Relaxed structures from a DFT study of the aqueous cleavage of the Al-Sb bond of Al(OH)2(H2O)-SbH2 (a cluster model of AlSb) by water; 3 further explicit waters, hydrolysis

They can include metastable forms and fragments. Learned potentials proposed many of the starting structures.

The reactants' complex (1 Al, 14 H, 7 O and 1 Sb atoms, singlet), relaxed in B3LYP-D4 in a continuum of water:
23
pbc="F F F"
O -1.096 0.48 1.998
Al -1.019 -0.025 0.312
O 0.557 -0.974 0.131
O -0.739 1.389 -0.708
Sb -2.934 -1.642 -0.608
O 2.65 0.112 1.231
O 1.172 1.529 2.992
O 1.059 -1.662 -2.329
O 0.018 0.678 -3.198
H -1.509 -0.124 2.63
H 0.779 -1.303 -0.803
H -1.434 2.062 -0.73
H 1.403 -0.596 0.547
H -3.229 -2.357 0.931
H -4.168 -0.47 -0.342
H 3.208 -0.512 1.721
H 2.206 0.673 1.922
H 0.296 1.19 2.658
H 1.155 2.484 2.833
H 0.495 -2.392 -2.629
H 0.689 -0.845 -2.76
H 0.702 1.294 -3.499
H -0.26 1.011 -2.3

The products' complex (1 Al, 14 H, 7 O and 1 Sb atoms, singlet), relaxed in B3LYP-D4 in a continuum of water:
23
pbc="F F F"
O 2.583 0.627 1.641
Al 0.917 0.607 1.138
O 0.674 1.715 -0.202
O -0.342 0.817 2.341
Sb 2.44 -0.49 -2.61
O 0.518 -1.121 0.602
O -1.404 1.035 -1.795
O -2.739 -0.384 1.996
O -1.787 -1.276 -0.398
H 2.849 0.07 2.384
H 1.427 1.869 -0.79
H -0.65 1.342 -1.222
H -0.421 1.678 2.773
H 0.842 -1.084 -2.812
H 2.744 -1.623 -1.35
H -0.42 -1.259 0.155
H 3.044 -1.589 -3.789
H 1.181 -1.585 0.063
H -2.098 1.702 -1.684
H -1.888 0.106 2.164
H -3.423 0.301 1.95
H -1.763 -0.465 -0.969
H -2.285 -0.994 0.412

An intermediate (1 Al, 14 H, 7 O and 1 Sb atoms, singlet), relaxed in B3LYP-D4 in a continuum of water:
23
pbc="F F F"
O -0.134 -0.039 -1.638
Al -1.273 0.619 -0.354
O -2.329 1.813 -1.012
O -0.127 1.366 0.858
Sb 1.891 3.162 -1.29
O 1.095 -0.291 2.419
O -0.151 -2.433 1.301
O -2.023 -0.797 0.314
O 1 -2.267 -1.146
H 0.55 0.609 -1.929
H -1.945 2.656 -1.294
H 0.562 1.96 0.392
H 0.371 0.741 1.499
H 0.467 3.845 -1.998
H 1.785 1.818 -2.391
H 0.856 -0.168 3.351
H 0.691 -1.154 2.152
H 0.678 -2.462 -0.228
H -0.473 -3.244 1.723
H -0.954 -1.922 1.002
H -2.852 -0.711 0.803
H 0.351 -0.937 -1.464
H 1.962 -2.165 -1.069

A reactant or product on its own (1 Al, 6 H, 3 O and 1 Sb atoms, singlet), relaxed in B3LYP-D4 in a continuum of water:
11
pbc="F F F"
O 2.089 0.196 0.515
Al 0.45 0.188 -0.092
O 0.318 0.908 -1.678
O -0.351 1.629 0.884
Sb -0.935 -2.03 0.45
H 2.297 -0.392 1.254
H 0.26 0.312 -2.437
H -1.242 1.931 0.632
H -0.315 1.627 1.857
H -0.281 -2.863 -0.909
H -2.29 -1.507 -0.477

A reactant or product on its own (3 H and 1 Sb atoms, singlet), relaxed in B3LYP-D4 in a continuum of water:
4
pbc="F F F"
Sb 0.348 0.629 -0.115
H -1.273 0.504 0.443
H 0.062 -0.557 -1.326
H 0.863 -0.576 0.998
